Relaxed structures: R-3c AlF3(11-20) on P3221 SiO2(10-11)

2 cells of AlF3(11-20) on 2 of SiO2(10-11), with [1-10-1] along [1-210]; the film is strained by +1.1% and −4.6% in the plane and +1.5% along its normal. The learned potential PET-MAD placed the film on the substrate, for up to three pairs of terminations. DFT then relaxed up to 6 Å on each side of the interface, with the rest of the substrate held and the rest of the film rigid, and the same atoms of each slab alone.

The interface (32 Al, 96 F, 72 O and 36 Si atoms), relaxed in r2SCAN+rVV10:
236
Lattice="4.874 0 0 0 13.6808 0 0 0 53.76" pbc="T T F"
O 3.217 0.142 7.231
O 0.78 6.982 7.231
O 3.18 5.485 7.378
O 0.743 12.325 7.378
Si 2.142 6.693 7.841
Si 4.579 13.533 7.841
O 1.702 3.316 7.963
O 4.139 10.157 7.963
Si 2.88 4.304 8.421
Si 0.443 11.144 8.421
O 0.51 1.047 8.575
O 2.947 7.887 8.575
Si 0.67 2.579 8.968
O 4.133 3.442 8.985
Si 3.107 9.419 8.968
O 1.696 10.282 8.985
O 1.983 5.482 9.42
O 4.42 12.323 9.42
O 1.455 2.608 10.418
O 3.892 9.449 10.418
O 3.413 0.697 10.789
Si 1.172 5.924 10.81
O 0.976 7.538 10.789
Si 3.609 12.764 10.81
O 4.59 5.261 11.011
O 2.153 12.101 11.011
Si 2.519 1.904 11.428
Si 0.082 8.745 11.428
O 3.544 3.045 12.007
O 2.13 5.372 11.986
O 1.107 9.886 12.007
O 4.567 12.213 11.986
Si 3.569 4.657 12.133
Si 1.132 11.497 12.133
O 1.675 1.264 12.643
O 4.112 8.105 12.643
O 4.112 5.041 13.602
O 1.675 11.881 13.602
Si 1.132 1.648 14.112
Si 3.569 8.488 14.112
O 1.107 3.26 14.238
O 3.544 10.1 14.238
O 4.529 1.033 14.307
O 2.092 7.874 14.307
Si 0.173 4.455 14.783
Si 2.61 11.295 14.783
O 2.092 1.036 15.26
O 1.107 5.65 15.328
O 4.529 7.876 15.26
O 3.544 12.49 15.328
Si 3.569 0.421 15.455
Si 1.132 7.262 15.455
O 4.112 3.869 15.965
O 1.675 10.709 15.965
O 4.112 0.805 16.923
O 1.675 7.645 16.923
Si 3.569 4.253 17.433
Si 1.132 11.093 17.433
O 2.092 3.638 17.628
O 3.544 5.864 17.56
O 4.529 10.478 17.628
O 1.107 12.705 17.56
Si 0.173 0.219 18.105
Si 2.61 7.059 18.105
O 1.107 1.414 18.65
O 4.529 3.641 18.581
O 3.544 8.255 18.65
O 2.092 10.481 18.581
Si 1.132 3.026 18.776
Si 3.569 9.866 18.776
O 1.675 6.474 19.286
O 4.112 13.314 19.286
O 1.675 3.41 20.245
O 4.112 10.25 20.245
Si 1.206 6.858 20.783
Si 3.644 13.678 20.798
O 3.525 1.608 20.888
O 1.189 8.479 20.854
O 4.607 6.283 21.047
O 2.24 12.976 21.153
Si 2.657 2.862 21.405
Si 0.181 9.617 21.377
O 3.638 4.03 21.892
O 2.175 6.251 21.921
O 4.674 13.166 21.932
O 1.052 10.805 22.025
Si 3.648 5.63 22.175
Si 1.182 12.397 22.231
O 4.017 8.97 22.433
O 1.774 2.371 22.674
O 4.112 5.884 23.679
O 1.575 12.648 23.791
Si 3.889 9.351 23.987
Si 1.183 2.722 24.122
O 3.461 10.893 24.135
O 4.59 2.033 24.185
O 1.067 4.267 24.445
O 2.895 8.283 24.647
O 0.501 9.242 24.581
Si 2.684 12.103 24.85
Si 0.019 5.396 25.044
O 3.7 13.388 25.045
Si 3.601 1.282 25.151
O 2.121 1.908 25.222
Si 1.44 8.181 25.296
O 0.89 6.719 25.454
O 3.903 4.887 26.157
O 2.214 11.657 26.313
F 4.134 1.691 26.696
F 1.648 8.871 26.75
F 1.483 4.573 27.097
F 4.129 9.119 27.081
F 2.646 0.068 27.54
F 2.88 6.898 27.489
Al 2.988 5.118 27.682
Al 2.712 11.925 27.947
Al 2.904 1.677 28.141
Al 2.894 8.559 28.092
F 3.175 3.33 28.272
F 2.634 10.302 28.594
F 4.229 12.27 28.813
F 1.339 1.523 28.89
F 4.36 5.497 28.88
F 1.42 8.174 29.055
F 1.725 12.392 29.325
F 1.953 5.368 29.396
F 3.844 1.27 29.513
F 3.822 8.226 29.556
F 0.366 10.279 29.926
F 0.357 3.417 29.963
Al 0.472 5.173 30.332
Al 0.362 11.971 30.393
Al 0.432 1.758 30.473
Al 0.434 8.552 30.465
F 0.446 0.019 30.873
F 0.464 6.852 30.951
F 1.924 2.071 31.364
F 3.896 4.825 31.422
F 1.884 8.988 31.421
F 3.789 11.676 31.358
F 1.385 11.673 31.848
F 4.347 2.061 31.923
F 1.416 4.783 31.865
F 4.341 8.944 31.927
F 2.852 0.031 32.343
F 2.854 6.882 32.353
Al 2.856 1.741 32.859
Al 2.856 5.162 32.859
Al 2.856 8.581 32.859
Al 2.856 12.002 32.859
F 2.855 3.452 33.371
F 2.855 10.292 33.371
F 1.399 1.377 33.837
F 4.312 5.525 33.837
F 1.399 8.217 33.837
F 4.312 12.365 33.837
F 3.835 1.38 34.314
F 1.874 5.524 34.313
F 3.835 8.22 34.314
F 1.874 12.365 34.313
F 0.42 3.451 34.779
F 0.42 10.292 34.779
Al 0.419 1.741 35.292
Al 0.419 5.161 35.291
Al 0.419 8.582 35.292
Al 0.419 12.001 35.291
F 0.418 0.031 35.804
F 0.418 6.872 35.804
F 1.875 2.105 36.27
F 3.836 4.797 36.269
F 1.875 8.945 36.27
F 3.836 11.637 36.269
F 4.311 2.104 36.746
F 1.398 4.8 36.747
F 4.311 8.944 36.746
F 1.398 11.64 36.747
F 2.857 0.031 37.212
F 2.857 6.871 37.212
Al 2.856 1.741 37.724
Al 2.856 5.162 37.724
Al 2.856 8.581 37.724
Al 2.856 12.002 37.724
F 2.855 3.452 38.236
F 2.855 10.292 38.236
F 1.399 1.377 38.702
F 4.312 5.525 38.702
F 1.399 8.217 38.702
F 4.312 12.365 38.702
F 3.835 1.38 39.18
F 1.874 5.524 39.178
F 3.835 8.22 39.18
F 1.874 12.365 39.178
F 0.42 3.451 39.645
F 0.42 10.292 39.645
Al 0.419 1.741 40.157
Al 0.419 5.161 40.157
Al 0.419 8.582 40.157
Al 0.419 12.001 40.157
F 0.418 0.031 40.669
F 0.418 6.872 40.669
F 3.81 4.818 41.118
F 3.81 11.658 41.118
F 1.88 2.102 41.153
F 1.88 8.942 41.153
F 4.334 2.086 41.637
F 1.373 4.811 41.633
F 4.334 8.926 41.637
F 1.373 11.651 41.633
F 2.839 0.044 42.105
F 2.839 6.884 42.105
Al 2.881 1.753 42.611
Al 2.832 5.167 42.593
Al 2.881 8.593 42.611
Al 2.832 12.007 42.593
F 2.884 3.461 43.084
F 2.884 10.302 43.084
F 4.308 5.562 43.504
F 4.308 12.403 43.504
F 1.458 1.372 43.613
F 1.458 8.213 43.613
F 3.83 1.452 44.143
F 1.905 5.469 44.121
F 3.83 8.293 44.143
F 1.905 12.309 44.121
F 0.495 3.459 44.383
F 0.495 10.299 44.383
Al 0.469 1.758 45.024
Al 0.339 5.161 44.958
Al 0.469 8.598 45.024
Al 0.339 12.001 44.958
F 0.468 0.022 45.493
F 0.468 6.862 45.493
F 4.209 4.736 46.204
F 4.209 11.576 46.204
F 0.946 2.255 46.514
F 0.946 9.096 46.514

The strained slab of R-3c AlF3(11-20) alone (32 Al and 96 F atoms), relaxed in r2SCAN+rVV10:
128
Lattice="4.874 0 0 0 13.6808 0 0 0 33.6" pbc="T T F"
F 3.805 2.224 6.942
F 3.802 9.065 6.942
F 1.879 4.685 6.958
F 1.879 11.526 6.958
F 2.857 0.032 7.746
F 2.855 6.873 7.744
Al 2.932 1.752 8.257
Al 2.773 5.156 8.261
Al 2.932 8.591 8.258
Al 2.775 11.995 8.259
F 2.856 3.454 8.877
F 2.857 10.293 8.877
F 1.381 1.448 9.099
F 4.329 5.454 9.1
F 1.381 8.288 9.099
F 4.33 12.297 9.099
F 3.862 1.351 9.692
F 1.847 5.56 9.698
F 3.864 8.19 9.692
F 1.85 12.395 9.697
F 0.418 3.456 10.159
F 0.421 10.298 10.157
Al 0.444 1.748 10.633
Al 0.391 5.163 10.635
Al 0.444 8.59 10.633
Al 0.391 12.005 10.634
F 0.416 0.036 11.138
F 0.418 6.877 11.131
F 1.899 2.092 11.599
F 3.808 4.815 11.598
F 1.9 8.934 11.599
F 3.807 11.658 11.597
F 4.331 2.095 12.105
F 1.381 4.816 12.104
F 4.332 8.935 12.105
F 1.381 11.66 12.104
F 2.855 0.036 12.565
F 2.857 6.876 12.565
Al 2.856 1.745 13.074
Al 2.856 5.166 13.074
Al 2.856 8.586 13.074
Al 2.856 12.007 13.074
F 2.855 3.456 13.586
F 2.855 10.297 13.586
F 1.399 1.381 14.052
F 4.312 5.529 14.052
F 1.399 8.222 14.052
F 4.312 12.37 14.052
F 3.835 1.384 14.53
F 1.874 5.529 14.528
F 3.835 8.225 14.53
F 1.874 12.369 14.528
F 0.42 3.456 14.995
F 0.42 10.296 14.995
Al 0.419 1.746 15.507
Al 0.418 5.165 15.507
Al 0.419 8.586 15.507
Al 0.418 12.006 15.507
F 0.418 0.036 16.019
F 0.418 6.877 16.019
F 1.875 2.109 16.485
F 3.836 4.802 16.485
F 1.875 8.95 16.485
F 3.836 11.642 16.485
F 4.311 2.109 16.961
F 1.398 4.805 16.962
F 4.311 8.949 16.961
F 1.398 11.645 16.962
F 2.857 0.036 17.428
F 2.857 6.876 17.428
Al 2.856 1.745 17.939
Al 2.856 5.166 17.94
Al 2.856 8.586 17.939
Al 2.856 12.007 17.94
F 2.855 3.456 18.452
F 2.855 10.297 18.452
F 1.399 1.381 18.917
F 4.312 5.529 18.918
F 1.399 8.222 18.917
F 4.312 12.37 18.918
F 3.835 1.384 19.395
F 1.874 5.529 19.394
F 3.835 8.225 19.395
F 1.874 12.369 19.394
F 0.42 3.456 19.86
F 0.42 10.296 19.86
Al 0.419 1.746 20.372
Al 0.418 5.165 20.372
Al 0.419 8.586 20.372
Al 0.418 12.006 20.372
F 0.418 0.036 20.884
F 0.418 6.877 20.884
F 3.81 4.823 21.334
F 3.81 11.663 21.334
F 1.88 2.106 21.368
F 1.88 8.947 21.368
F 1.373 4.815 21.848
F 1.373 11.655 21.848
F 4.334 2.09 21.852
F 4.334 8.931 21.852
F 2.839 0.048 22.32
F 2.839 6.889 22.32
Al 2.881 1.757 22.826
Al 2.832 5.171 22.808
Al 2.881 8.598 22.826
Al 2.832 12.012 22.808
F 2.884 3.466 23.299
F 2.884 10.306 23.299
F 4.308 5.567 23.719
F 4.308 12.407 23.719
F 1.458 1.377 23.829
F 1.458 8.217 23.829
F 1.905 5.474 24.336
F 1.905 12.314 24.336
F 3.829 1.457 24.359
F 3.829 8.297 24.359
F 0.495 3.464 24.598
F 0.495 10.304 24.598
Al 0.469 1.763 25.239
Al 0.339 5.165 25.173
Al 0.469 8.603 25.239
Al 0.339 12.006 25.173
F 0.468 0.027 25.709
F 0.468 6.867 25.709
F 4.209 4.74 26.419
F 4.209 11.581 26.419
F 0.946 2.26 26.729
F 0.946 9.1 26.729

The interface (32 Al, 96 F, 72 O and 36 Si atoms), relaxed in r2SCAN+rVV10:
236
Lattice="4.874 0 0 0 13.6808 0 0 0 53.76" pbc="T T F"
O 4.256 2.595 6.501
O 1.819 9.435 6.501
Si 3.633 3.105 7.794
Si 1.196 9.945 7.794
O 3.651 4.836 7.994
O 1.214 11.677 7.994
O 2.072 2.795 8.182
O 4.509 9.635 8.182
Si 3.029 5.871 8.957
Si 0.592 12.712 8.957
O 1.151 0.482 9.052
O 3.588 7.322 9.052
Si 1.095 2.146 9.243
O 4.458 2.668 9.19
Si 3.532 8.986 9.243
O 2.021 9.509 9.19
O 1.733 5.514 9.799
O 4.17 12.354 9.799
O 1.631 2.411 10.751
O 4.068 9.251 10.751
Si 1.123 5.906 11.273
Si 3.56 12.747 11.273
O 3.544 0.659 11.376
O 4.487 5.304 11.368
O 1.107 7.499 11.376
O 2.05 12.145 11.368
Si 2.595 1.862 11.902
Si 0.158 8.702 11.902
O 3.544 3.045 12.447
O 2.075 5.252 12.388
O 1.107 9.886 12.447
O 4.512 12.092 12.388
Si 3.569 4.657 12.574
Si 1.132 11.497 12.574
O 1.675 1.264 13.084
O 4.112 8.105 13.084
O 4.112 5.041 14.042
O 1.675 11.881 14.042
Si 1.132 1.648 14.552
Si 3.569 8.488 14.552
O 4.529 1.033 14.747
O 1.107 3.26 14.679
O 2.092 7.874 14.747
O 3.544 10.1 14.679
Si 0.173 4.455 15.224
Si 2.61 11.295 15.224
O 2.092 1.036 15.7
O 4.529 7.876 15.7
O 1.107 5.65 15.769
O 3.544 12.49 15.769
Si 3.569 0.421 15.896
Si 1.132 7.262 15.896
O 4.112 3.869 16.405
O 1.675 10.709 16.405
O 4.112 0.805 17.364
O 1.675 7.645 17.364
Si 3.569 4.253 17.874
Si 1.132 11.093 17.874
O 3.544 5.864 18
O 1.107 12.705 18
O 2.092 3.638 18.069
O 4.529 10.478 18.069
Si 0.173 0.219 18.545
Si 2.61 7.059 18.545
O 4.529 3.641 19.022
O 2.092 10.481 19.022
O 1.107 1.414 19.09
O 3.544 8.255 19.09
Si 1.132 3.026 19.217
Si 3.569 9.866 19.217
O 1.675 6.474 19.727
O 4.112 13.314 19.727
O 1.675 3.41 20.685
O 4.112 10.25 20.685
Si 1.155 6.84 21.211
Si 3.514 13.662 21.183
O 1.135 8.454 21.307
O 2.043 13.007 21.302
O 3.434 1.577 21.399
O 4.558 6.24 21.479
Si 0.172 9.627 21.846
Si 2.555 2.824 21.913
O 4.49 13.046 22.317
O 3.569 3.982 22.39
O 2.11 6.215 22.354
O 1.082 10.823 22.424
Si 1.096 12.436 22.482
Si 3.575 5.584 22.58
O 4.085 8.982 22.972
O 1.594 2.399 23.142
O 1.705 12.889 23.907
O 3.994 5.86 24.114
Si 3.529 9.457 24.409
O 3.625 11.078 24.455
O 2.005 9.005 24.613
Si 1.076 2.541 24.667
O 4.536 1.785 24.807
O 0.895 4.113 25.048
Si 2.6 12.179 25.047
Si 0.19 5.527 25.268
O 1.215 6.73 25.404
O 4.415 8.777 25.568
O 2.111 1.911 25.73
Si 1.094 8.311 25.756
O 3.43 13.287 25.836
Si 3.557 1.218 25.979
F 1.623 11.358 25.972
F 4.212 5.475 26.668
O 1.45 8.671 27.262
O 4.091 1.525 27.438
F 1.219 13.031 27.722
F 1.642 5.682 27.778
F 0.062 10.71 28.197
F 0.15 3.718 28.265
Al 0.203 5.47 28.612
Al 0.413 8.979 28.611
F 4.72 7.262 28.712
Al 0.063 2.03 28.819
Al 0.208 12.39 28.872
F 0.052 0.376 29.556
F 1.637 2.311 29.596
F 3.568 5.196 29.603
F 3.512 12.043 29.619
F 1.671 9.366 29.751
F 4.105 9.22 30.007
F 4.008 2.521 30.22
F 1.055 5.327 30.203
F 1.14 11.916 30.279
F 2.621 7.249 30.615
F 2.579 0.372 30.696
Al 2.595 5.536 31.084
Al 2.702 8.936 31.125
Al 2.563 2.094 31.154
Al 2.641 12.354 31.173
F 2.494 3.819 31.577
F 2.756 10.645 31.643
F 1.108 1.733 32.106
F 4.044 5.838 32.12
F 4.117 12.744 32.107
F 1.236 8.633 32.151
F 3.562 1.776 32.623
F 1.633 5.884 32.59
F 3.661 8.56 32.571
F 1.674 12.681 32.638
F 0.185 3.811 33.083
F 0.184 10.659 33.077
Al 0.189 2.106 33.584
Al 0.189 5.525 33.584
Al 0.189 8.946 33.584
Al 0.189 12.365 33.584
F 0.189 0.396 34.096
F 0.189 7.236 34.096
F 1.646 2.469 34.562
F 3.606 5.161 34.561
F 1.646 9.309 34.562
F 3.606 12.001 34.561
F 4.082 2.468 35.038
F 1.169 5.164 35.039
F 4.082 9.309 35.038
F 1.169 12.005 35.039
F 2.627 0.395 35.504
F 2.627 7.236 35.504
Al 2.626 2.105 36.016
Al 2.626 5.526 36.017
Al 2.626 8.945 36.016
Al 2.626 12.366 36.017
F 2.626 3.816 36.528
F 2.626 10.656 36.528
F 1.169 1.741 36.994
F 4.082 5.889 36.994
F 1.169 8.581 36.994
F 4.082 12.729 36.994
F 3.606 1.744 37.472
F 1.645 5.888 37.471
F 3.606 8.584 37.472
F 1.645 12.729 37.471
F 0.19 3.815 37.937
F 0.19 10.656 37.937
Al 0.189 2.106 38.449
Al 0.189 5.525 38.449
Al 0.189 8.946 38.449
Al 0.189 12.365 38.449
F 0.189 0.396 38.961
F 0.189 7.236 38.961
F 1.646 2.469 39.427
F 3.606 5.161 39.427
F 1.646 9.309 39.427
F 3.606 12.001 39.427
F 4.082 2.468 39.903
F 1.169 5.164 39.904
F 4.082 9.309 39.903
F 1.169 12.005 39.904
F 2.627 0.395 40.37
F 2.627 7.236 40.37
Al 2.626 2.105 40.882
Al 2.626 5.526 40.882
Al 2.626 8.945 40.882
Al 2.626 12.366 40.882
F 2.626 3.816 41.394
F 2.626 10.656 41.394
F 1.143 1.762 41.843
F 1.143 8.602 41.843
F 4.088 5.886 41.877
F 4.088 12.726 41.877
F 3.581 1.754 42.357
F 1.668 5.87 42.361
F 3.581 8.595 42.357
F 1.668 12.71 42.361
F 0.172 3.828 42.83
F 0.172 10.668 42.83
Al 0.166 2.111 43.317
Al 0.214 5.537 43.336
Al 0.166 8.951 43.317
Al 0.214 12.377 43.336
F 0.218 0.405 43.808
F 0.218 7.245 43.808
F 1.642 2.506 44.229
F 1.642 9.347 44.229
F 3.666 5.157 44.338
F 3.666 11.997 44.338
F 4.112 2.413 44.846
F 4.112 9.253 44.846
F 1.163 5.237 44.868
F 1.163 12.077 44.868
F 2.703 0.403 45.107
F 2.703 7.243 45.107
Al 2.546 2.104 45.683
Al 2.676 5.542 45.749
Al 2.546 8.945 45.683
Al 2.676 12.383 45.749
F 2.675 3.806 46.218
F 2.675 10.647 46.218
F 1.542 1.679 46.928
F 1.542 8.52 46.928
F 3.153 6.04 47.239
F 3.153 12.88 47.239
